Relaxed structures from a DFT study of Rh(cyclo[CCHCHCHCH])(CO)2 adsorbed on Rh(211)

They can include metastable forms and reference structures, such as a clean host or a free molecule. Learned potentials proposed many of the starting structures, and made any amorphous part.

A slab (C7H4O2Rh121), relaxed in rev-vdW-DF2 with the first 60 atoms held:
134
Lattice="13.4753 0 0 -2.6951 13.2031 0 0 0 25" pbc="T T F"
Rh 6.738 0 6
Rh -0.27 1.32 6
Rh 6.199 2.641 6
Rh -0.808 3.961 6
Rh 5.66 5.281 6
Rh -1.347 6.601 6
Rh 5.121 7.922 6
Rh -1.887 9.242 6
Rh 4.582 10.562 6
Rh -2.426 11.883 6
Rh 2.156 0.44 6.778
Rh 8.624 1.76 6.778
Rh 1.617 3.081 6.778
Rh 8.085 4.401 6.778
Rh 1.078 5.721 6.778
Rh 7.546 7.042 6.778
Rh 0.539 8.362 6.778
Rh 7.007 9.682 6.778
Rh 0 11.002 6.778
Rh 6.468 12.323 6.778
Rh 11.05 0.88 7.556
Rh 4.043 2.2 7.556
Rh 10.511 3.521 7.556
Rh 3.504 4.841 7.556
Rh 9.972 6.161 7.556
Rh 2.965 7.482 7.556
Rh 9.433 8.802 7.556
Rh 2.426 10.122 7.556
Rh 8.894 11.443 7.556
Rh 1.887 12.763 7.556
Rh 0 0 8.334
Rh 6.468 1.32 8.334
Rh -0.539 2.641 8.334
Rh 5.929 3.961 8.334
Rh -1.078 5.281 8.334
Rh 5.39 6.601 8.334
Rh -1.617 7.922 8.334
Rh 4.851 9.242 8.334
Rh -2.156 10.562 8.334
Rh 4.312 11.883 8.334
Rh 8.894 0.44 9.112
Rh 1.887 1.76 9.112
Rh 8.355 3.081 9.112
Rh 1.347 4.401 9.112
Rh 7.816 5.721 9.112
Rh 0.808 7.042 9.112
Rh 7.277 8.362 9.112
Rh 0.27 9.682 9.112
Rh 6.738 11.002 9.112
Rh -0.269 12.323 9.112
Rh 4.312 0.88 9.89
Rh 10.78 2.2 9.89
Rh 3.773 3.521 9.89
Rh 10.241 4.841 9.89
Rh 3.234 6.161 9.89
Rh 9.702 7.482 9.89
Rh 2.695 8.802 9.89
Rh 9.163 10.122 9.89
Rh 2.156 11.443 9.89
Rh 8.624 12.763 9.89
Rh 13.186 1.313 10.646
Rh 12.647 3.953 10.649
Rh 12.108 6.598 10.65
Rh 11.568 9.243 10.649
Rh 11.028 11.882 10.646
Rh 6.179 2.639 10.654
Rh 5.638 5.28 10.665
Rh 5.104 7.918 10.665
Rh 4.558 10.556 10.663
Rh 4.022 13.199 10.653
Rh 2.126 0.433 11.389
Rh 8.59 1.758 11.398
Rh 1.588 3.08 11.394
Rh 8.057 4.4 11.405
Rh 1.057 5.719 11.401
Rh 7.527 7.035 11.4
Rh 0.52 8.355 11.401
Rh 6.982 9.671 11.392
Rh -0.025 10.992 11.394
Rh 6.435 12.314 11.394
Rh 11.041 0.884 12.18
Rh 4.044 2.213 12.178
Rh 10.508 3.524 12.187
Rh 3.504 4.864 12.206
Rh 9.966 6.16 12.195
Rh 2.968 7.479 12.204
Rh 9.433 8.8 12.19
Rh 2.437 10.1 12.207
Rh 8.887 11.437 12.181
Rh 1.89 12.756 12.177
Rh 13.469 0.001 13.029
Rh 6.466 1.32 13.034
Rh 12.934 2.623 13.021
Rh 5.935 3.966 13.043
Rh 12.398 5.251 12.982
Rh 11.847 7.953 12.982
Rh 4.849 9.242 13.046
Rh 11.311 10.582 13.02
Rh 4.317 11.882 13.043
Rh 5.393 6.613 13.05
Rh 8.877 0.442 13.691
Rh 1.871 1.742 13.688
Rh 8.353 3.088 13.702
Rh 1.338 4.343 13.675
Rh 7.805 5.721 13.716
Rh 0.737 7.027 13.741
Rh 7.276 8.357 13.703
Rh 0.238 9.732 13.676
Rh 6.723 10.995 13.692
Rh -0.291 12.336 13.689
Rh 4.256 0.869 14.408
Rh 10.734 2.158 14.421
Rh 3.722 3.476 14.412
Rh 9.105 10.143 14.422
Rh 2.092 11.463 14.412
Rh 8.559 12.749 14.41
Rh 10.241 4.793 14.52
Rh 3.136 6.122 14.499
Rh 9.681 7.525 14.518
Rh 2.589 8.795 14.499
Rh -1.291 6.618 15.338
C 0.724 7.02 15.844
C 11.498 4.852 16.061
C 10.842 7.95 16.075
C 1.77 6.032 16.216
C 1.304 8.336 16.218
H 1.536 4.991 16.45
H 0.684 9.203 16.456
C 2.954 6.725 16.636
C 2.664 8.157 16.636
O 11.793 4.2 16.998
O 10.848 8.647 17.026
H 3.79 6.288 17.183
H 3.265 8.884 17.183

A slab (C7H4O2Rh121), relaxed in rev-vdW-DF2 with the first 60 atoms held:
134
Lattice="13.4753 0 0 -2.6951 13.2031 0 0 0 25" pbc="T T F"
Rh 6.738 0 6
Rh -0.27 1.32 6
Rh 6.199 2.641 6
Rh -0.808 3.961 6
Rh 5.66 5.281 6
Rh -1.347 6.601 6
Rh 5.121 7.922 6
Rh -1.887 9.242 6
Rh 4.582 10.562 6
Rh -2.426 11.883 6
Rh 2.156 0.44 6.778
Rh 8.624 1.76 6.778
Rh 1.617 3.081 6.778
Rh 8.085 4.401 6.778
Rh 1.078 5.721 6.778
Rh 7.546 7.042 6.778
Rh 0.539 8.362 6.778
Rh 7.007 9.682 6.778
Rh 0 11.002 6.778
Rh 6.468 12.323 6.778
Rh 11.05 0.88 7.556
Rh 4.043 2.2 7.556
Rh 10.511 3.521 7.556
Rh 3.504 4.841 7.556
Rh 9.972 6.161 7.556
Rh 2.965 7.482 7.556
Rh 9.433 8.802 7.556
Rh 2.426 10.122 7.556
Rh 8.894 11.443 7.556
Rh 1.887 12.763 7.556
Rh 0 0 8.334
Rh 6.468 1.32 8.334
Rh -0.539 2.641 8.334
Rh 5.929 3.961 8.334
Rh -1.078 5.281 8.334
Rh 5.39 6.601 8.334
Rh -1.617 7.922 8.334
Rh 4.851 9.242 8.334
Rh -2.156 10.562 8.334
Rh 4.312 11.883 8.334
Rh 8.894 0.44 9.112
Rh 1.887 1.76 9.112
Rh 8.355 3.081 9.112
Rh 1.347 4.401 9.112
Rh 7.816 5.721 9.112
Rh 0.808 7.042 9.112
Rh 7.277 8.362 9.112
Rh 0.27 9.682 9.112
Rh 6.738 11.002 9.112
Rh -0.269 12.323 9.112
Rh 4.312 0.88 9.89
Rh 10.78 2.2 9.89
Rh 3.773 3.521 9.89
Rh 10.241 4.841 9.89
Rh 3.234 6.161 9.89
Rh 9.702 7.482 9.89
Rh 2.695 8.802 9.89
Rh 9.163 10.122 9.89
Rh 2.156 11.443 9.89
Rh 8.624 12.763 9.89
Rh 13.186 1.313 10.648
Rh 12.649 3.948 10.643
Rh 11.569 9.243 10.646
Rh 11.029 11.88 10.649
Rh 6.178 2.64 10.657
Rh 5.638 5.279 10.665
Rh 12.11 6.595 10.657
Rh 5.102 7.918 10.662
Rh 4.558 10.556 10.663
Rh 4.021 13.2 10.653
Rh 2.126 0.432 11.389
Rh 8.592 1.758 11.397
Rh 1.587 3.081 11.394
Rh 8.058 4.397 11.402
Rh 1.05 5.719 11.408
Rh 7.523 7.035 11.395
Rh 0.517 8.356 11.4
Rh 6.982 9.673 11.389
Rh -0.026 10.99 11.395
Rh 6.433 12.316 11.394
Rh 11.041 0.883 12.182
Rh 4.042 2.211 12.177
Rh 10.515 3.528 12.186
Rh 3.505 4.862 12.205
Rh 9.966 6.161 12.184
Rh 2.966 7.479 12.202
Rh 9.43 8.793 12.189
Rh 2.434 10.101 12.205
Rh 8.887 11.441 12.177
Rh 1.89 12.756 12.177
Rh 13.468 0.001 13.032
Rh 6.467 1.322 13.034
Rh 12.935 2.629 13.021
Rh 5.943 3.973 13.05
Rh 12.398 5.261 13.015
Rh 5.389 6.612 13.044
Rh 11.842 7.954 13.004
Rh 4.851 9.242 13.042
Rh 11.306 10.576 13.028
Rh 4.314 11.884 13.042
Rh 8.88 0.441 13.693
Rh 1.872 1.74 13.688
Rh 8.355 3.087 13.7
Rh 1.34 4.341 13.677
Rh 7.816 5.728 13.709
Rh 0.739 7.03 13.741
Rh 7.264 8.36 13.697
Rh 0.237 9.725 13.676
Rh 6.722 10.995 13.692
Rh -0.293 12.333 13.689
Rh 4.256 0.867 14.408
Rh 10.734 2.165 14.42
Rh 3.727 3.473 14.412
Rh 9.657 7.495 14.446
Rh 9.102 10.117 14.418
Rh 2.09 11.462 14.412
Rh 8.565 12.741 14.412
Rh 10.243 4.817 14.52
Rh 3.136 6.117 14.496
Rh 2.596 8.799 14.495
Rh -1.309 6.642 15.418
C 0.733 7.017 15.821
C 11.43 4.866 16.104
C 1.763 6.014 16.203
C 1.324 8.327 16.208
H 1.514 4.979 16.442
H 0.715 9.198 16.458
C 2.953 6.695 16.627
C 2.681 8.13 16.624
C 11.621 7.661 16.87
O 11.655 4.219 17.063
H 3.781 6.249 17.178
H 3.292 8.853 17.166
O 11.32 8.33 17.763

A slab (C7H4O2Rh121), relaxed in rev-vdW-DF2 with the first 60 atoms held:
134
Lattice="13.4753 0 0 -2.6951 13.2031 0 0 0 25" pbc="T T F"
Rh 6.738 0 6
Rh -0.27 1.32 6
Rh 6.199 2.641 6
Rh -0.808 3.961 6
Rh 5.66 5.281 6
Rh -1.347 6.601 6
Rh 5.121 7.922 6
Rh -1.887 9.242 6
Rh 4.582 10.562 6
Rh -2.426 11.883 6
Rh 2.156 0.44 6.778
Rh 8.624 1.76 6.778
Rh 1.617 3.081 6.778
Rh 8.085 4.401 6.778
Rh 1.078 5.721 6.778
Rh 7.546 7.042 6.778
Rh 0.539 8.362 6.778
Rh 7.007 9.682 6.778
Rh 0 11.002 6.778
Rh 6.468 12.323 6.778
Rh 11.05 0.88 7.556
Rh 4.043 2.2 7.556
Rh 10.511 3.521 7.556
Rh 3.504 4.841 7.556
Rh 9.972 6.161 7.556
Rh 2.965 7.482 7.556
Rh 9.433 8.802 7.556
Rh 2.426 10.122 7.556
Rh 8.894 11.443 7.556
Rh 1.887 12.763 7.556
Rh 0 0 8.334
Rh 6.468 1.32 8.334
Rh -0.539 2.641 8.334
Rh 5.929 3.961 8.334
Rh -1.078 5.281 8.334
Rh 5.39 6.601 8.334
Rh -1.617 7.922 8.334
Rh 4.851 9.242 8.334
Rh -2.156 10.562 8.334
Rh 4.312 11.883 8.334
Rh 8.894 0.44 9.112
Rh 1.887 1.76 9.112
Rh 8.355 3.081 9.112
Rh 1.347 4.401 9.112
Rh 7.816 5.721 9.112
Rh 0.808 7.042 9.112
Rh 7.277 8.362 9.112
Rh 0.27 9.682 9.112
Rh 6.738 11.002 9.112
Rh -0.269 12.323 9.112
Rh 4.312 0.88 9.89
Rh 10.78 2.2 9.89
Rh 3.773 3.521 9.89
Rh 10.241 4.841 9.89
Rh 3.234 6.161 9.89
Rh 9.702 7.482 9.89
Rh 2.695 8.802 9.89
Rh 9.163 10.122 9.89
Rh 2.156 11.443 9.89
Rh 8.624 12.763 9.89
Rh 5.641 5.28 10.65
Rh 4.564 10.556 10.648
Rh 4.026 13.186 10.634
Rh 13.192 1.321 10.661
Rh 6.176 2.636 10.658
Rh 12.651 3.958 10.655
Rh 12.106 6.598 10.651
Rh 5.1 7.916 10.651
Rh 11.567 9.241 10.653
Rh 11.026 11.886 10.665
Rh 2.13 0.438 11.403
Rh 8.589 1.754 11.405
Rh 1.591 3.077 11.4
Rh 8.057 4.385 11.409
Rh 1.048 5.71 11.395
Rh 7.517 7.034 11.395
Rh 0.504 8.356 11.394
Rh 6.976 9.681 11.391
Rh -0.034 11.002 11.399
Rh 6.439 12.324 11.404
Rh 11.055 0.89 12.197
Rh 4.036 2.199 12.183
Rh 10.504 3.51 12.188
Rh 3.507 4.826 12.196
Rh 9.974 6.156 12.181
Rh 2.961 7.477 12.178
Rh 9.429 8.817 12.179
Rh 2.417 10.123 12.18
Rh 8.886 11.474 12.199
Rh 1.886 12.766 12.181
Rh 6.455 1.302 12.998
Rh -0.537 2.644 13.039
Rh 5.932 3.98 13.034
Rh 12.395 5.287 13.028
Rh 5.388 6.606 13.033
Rh -1.618 7.928 13.036
Rh 4.843 9.232 13.031
Rh 11.311 10.569 13.037
Rh 4.299 11.866 13.011
Rh 13.47 0.011 13.052
Rh 8.86 0.412 13.696
Rh 1.89 1.769 13.715
Rh 8.322 3.072 13.736
Rh 1.33 4.401 13.701
Rh 7.804 5.737 13.697
Rh 0.795 7.034 13.691
Rh 7.26 8.361 13.692
Rh 0.252 9.683 13.692
Rh 6.716 10.971 13.674
Rh -0.279 12.331 13.702
Rh 3.756 3.523 14.444
Rh 10.194 4.884 14.407
Rh 3.173 6.154 14.42
Rh 9.641 7.489 14.409
Rh 2.633 8.782 14.412
Rh 9.103 10.115 14.418
Rh 2.102 11.41 14.416
Rh 4.281 0.846 14.522
Rh 10.77 2.24 14.476
Rh 8.49 12.746 14.533
Rh 6.291 2.575 15.371
C 8.268 1.863 15.699
C 8.535 0.412 15.769
H 5.044 12.891 15.963
C 9.488 2.499 16.242
C 9.918 0.18 16.254
C 5.243 1.067 16.254
C 10.472 1.496 16.549
H 9.494 3.516 16.645
C 6.293 3.802 16.769
H 7.465 12.509 16.873
H 11.356 1.657 17.166
O 5.215 0.543 17.309
O 6.318 4.583 17.619

A slab (C7H4O2Rh121), relaxed in rev-vdW-DF2 with the first 60 atoms held:
134
Lattice="13.4753 0 0 -2.6951 13.2031 0 0 0 25" pbc="T T F"
Rh 6.738 0 6
Rh -0.27 1.32 6
Rh 6.199 2.641 6
Rh -0.808 3.961 6
Rh 5.66 5.281 6
Rh -1.347 6.601 6
Rh 5.121 7.922 6
Rh -1.887 9.242 6
Rh 4.582 10.562 6
Rh -2.426 11.883 6
Rh 2.156 0.44 6.778
Rh 8.624 1.76 6.778
Rh 1.617 3.081 6.778
Rh 8.085 4.401 6.778
Rh 1.078 5.721 6.778
Rh 7.546 7.042 6.778
Rh 0.539 8.362 6.778
Rh 7.007 9.682 6.778
Rh 0 11.002 6.778
Rh 6.468 12.323 6.778
Rh 11.05 0.88 7.556
Rh 4.043 2.2 7.556
Rh 10.511 3.521 7.556
Rh 3.504 4.841 7.556
Rh 9.972 6.161 7.556
Rh 2.965 7.482 7.556
Rh 9.433 8.802 7.556
Rh 2.426 10.122 7.556
Rh 8.894 11.443 7.556
Rh 1.887 12.763 7.556
Rh 0 0 8.334
Rh 6.468 1.32 8.334
Rh -0.539 2.641 8.334
Rh 5.929 3.961 8.334
Rh -1.078 5.281 8.334
Rh 5.39 6.601 8.334
Rh -1.617 7.922 8.334
Rh 4.851 9.242 8.334
Rh -2.156 10.562 8.334
Rh 4.312 11.883 8.334
Rh 8.894 0.44 9.112
Rh 1.887 1.76 9.112
Rh 8.355 3.081 9.112
Rh 1.347 4.401 9.112
Rh 7.816 5.721 9.112
Rh 0.808 7.042 9.112
Rh 7.277 8.362 9.112
Rh 0.27 9.682 9.112
Rh 6.738 11.002 9.112
Rh -0.269 12.323 9.112
Rh 4.312 0.88 9.89
Rh 10.78 2.2 9.89
Rh 3.773 3.521 9.89
Rh 10.241 4.841 9.89
Rh 3.234 6.161 9.89
Rh 9.702 7.482 9.89
Rh 2.695 8.802 9.89
Rh 9.163 10.122 9.89
Rh 2.156 11.443 9.89
Rh 8.624 12.763 9.89
Rh 6.178 2.635 10.649
Rh 5.64 5.273 10.647
Rh 5.097 7.913 10.65
Rh 4.025 13.2 10.648
Rh 13.184 1.312 10.661
Rh 12.645 3.957 10.654
Rh 12.108 6.598 10.654
Rh 11.576 9.241 10.656
Rh 4.561 10.557 10.66
Rh 11.038 11.878 10.66
Rh 2.125 0.435 11.397
Rh 8.596 1.747 11.391
Rh 1.582 3.079 11.399
Rh 8.055 4.394 11.394
Rh 1.051 5.717 11.404
Rh 7.515 7.045 11.414
Rh 0.513 8.35 11.402
Rh 6.983 9.677 11.4
Rh -0.025 10.992 11.4
Rh 6.446 12.308 11.408
Rh 11.055 0.856 12.198
Rh 4.033 2.21 12.183
Rh 10.513 3.51 12.178
Rh 3.504 4.851 12.19
Rh 9.971 6.165 12.179
Rh 2.959 7.482 12.191
Rh 9.43 8.808 12.191
Rh 2.417 10.122 12.182
Rh 8.903 11.437 12.195
Rh 1.878 12.762 12.18
Rh 6.455 1.33 13.029
Rh 12.929 2.633 13.036
Rh 5.932 3.958 13.026
Rh -1.068 5.283 13.042
Rh 5.405 6.589 13.001
Rh -1.615 7.933 13.033
Rh 4.831 9.258 12.983
Rh 11.309 10.57 13.041
Rh 4.292 11.906 13.012
Rh 10.771 13.197 13.048
Rh 8.86 0.465 13.675
Rh 1.867 1.766 13.695
Rh 8.339 3.077 13.692
Rh 1.346 4.412 13.701
Rh 7.814 5.696 13.702
Rh 0.795 7.04 13.713
Rh 7.252 8.334 13.72
Rh 0.268 9.67 13.704
Rh 6.695 11.009 13.705
Rh -0.288 12.321 13.694
Rh 4.243 0.87 14.412
Rh 10.721 2.188 14.418
Rh 3.722 3.489 14.422
Rh 10.195 4.811 14.409
Rh 9.674 7.419 14.406
Rh 2.09 11.463 14.417
Rh 3.268 6.14 14.53
Rh 2.638 8.851 14.529
Rh 9.144 10.076 14.481
Rh 8.496 12.727 14.527
Rh 5.156 8.105 15.354
C 6.622 9.559 15.713
C 6.365 11.001 15.79
C 4.458 6.233 16.033
H 5.367 11.41 15.96
C 3.67 9.194 16.2
C 8.004 9.39 16.227
C 7.579 11.711 16.261
C 8.568 10.675 16.543
H 8.367 8.44 16.626
H 7.499 12.607 16.889
O 4.92 5.791 17.023
O 3.52 9.765 17.219
H 9.448 10.833 17.166
